Relaxed point defects in SnGe2Si (I-42d)

Each is one defect in a periodic cell, named by the atoms that it adds and removes. Nearby atoms may have rearranged, and its site needn't be the most stable one. Unless it was free, the lattice is the bulk crystal's, which may come from another functional.

Ga in place of one Ge atom (GaGe47Si24Sn24, charge -1), relaxed in r2SCAN:
96
Lattice="-8.7551 -8.7551 -5.7875 8.7551 -8.7551 -5.7875 5.8368 -5.8368 11.5749" pbc="T T T"
Sn 0.033 -17.489 -11.532
Ga 1.701 -16.052 -10.132
Sn 0.032 -14.62 -8.725
Ge 1.475 -18.781 -7.231
Ge -4.377 -12.935 -7.235
Ge 1.434 -12.94 -7.248
Sn 2.911 -14.596 -5.808
Si -5.835 -11.666 -5.79
Si 0.004 -11.669 -5.787
Si 5.829 -11.682 -5.784
Sn -2.933 -8.755 -5.788
Sn 2.922 -8.756 -5.787
Ge 1.266 -16.058 -4.354
Ge 4.56 -13.144 -4.351
Ge 7.096 -10.211 -4.366
Ge 4.578 -18.976 -4.336
Ge -1.255 -13.137 -4.343
Ge -4.574 -10.217 -4.324
Ge 1.261 -10.208 -4.34
Ge -1.273 -7.297 -4.345
Ge 4.58 -7.296 -4.346
Sn 2.918 -17.513 -2.899
Si 0.009 -14.599 -2.898
Si 5.835 -14.593 -2.897
Sn -2.912 -11.682 -2.901
Sn 2.918 -11.672 -2.897
Sn 8.755 -11.66 -2.903
Si -5.841 -8.75 -2.89
Si -0.002 -8.75 -2.891
Si 5.848 -8.756 -2.895
Sn -2.933 -5.841 -2.897
Sn 2.923 -5.836 -2.9
Ge -1.455 -15.858 -1.451
Ge 1.461 -13.329 -1.451
Ge 7.301 -13.325 -1.464
Ge 4.381 -10.015 -1.454
Ge 1.459 -7.485 -1.452
Ge 7.303 -7.474 -1.459
Ge -1.467 -4.183 -1.456
Ge 4.388 -21.716 -1.439
Ge 4.383 -15.864 -1.449
Ge -1.459 -10.022 -1.448
Ge -4.373 -7.515 -1.444
Si 2.929 -20.428 -0.003
Sn 5.833 -17.528 0.004
Si -2.91 -14.587 -0.001
Si 2.921 -14.595 -0.004
Si 8.748 -14.593 -0.003
Sn 0.003 -11.674 0.002
Sn 5.843 -11.674 -0.01
Sn 11.669 -11.68 0.01
Si -2.911 -8.755 0.01
Si 2.92 -8.752 -0.004
Si 8.753 -8.759 -0.011
Sn 0.003 -5.826 -0.003
Sn 5.84 -5.84 -0.003
Ge 7.489 -16.059 1.441
Ge 1.648 -16.041 1.45
Ge 4.192 -13.133 1.435
Ge 10.015 -13.144 1.449
Ge 1.66 -10.21 1.441
Ge 7.491 -10.213 1.44
Ge -1.644 -7.292 1.443
Ge 4.179 -7.29 1.445
Ge 1.657 -4.37 1.444
Ge 4.181 -18.978 1.467
Ge -1.65 -13.131 1.451
Si 2.914 -17.506 2.889
Si 8.754 -17.52 2.893
Sn -0.004 -14.592 2.909
Sn 5.835 -14.601 2.889
Sn 11.676 -14.594 2.899
Si -2.918 -11.677 2.905
Si 2.929 -11.677 2.883
Si 8.754 -11.676 2.894
Sn 0.002 -8.751 2.892
Sn 5.836 -8.755 2.89
Si 2.915 -5.834 2.898
Ge 10.211 -16.255 4.335
Ge 4.37 -16.246 4.342
Ge 1.464 -12.917 4.331
Ge 7.293 -12.944 4.336
Ge -1.444 -10.409 4.333
Ge 4.377 -10.408 4.335
Ge 10.217 -10.414 4.338
Ge 1.462 -7.101 4.345
Ge 4.379 -4.572 4.341
Si -0.001 -11.679 5.784
Si 5.834 -11.68 5.783
Sn 8.759 -8.758 5.788
Sn 2.93 -8.748 5.797
Ge 1.265 -10.211 7.213
Ge 7.097 -10.22 7.226
Ge 4.586 -7.29 7.233
Si 5.843 -8.76 8.68
Ge 7.274 -7.49 10.135
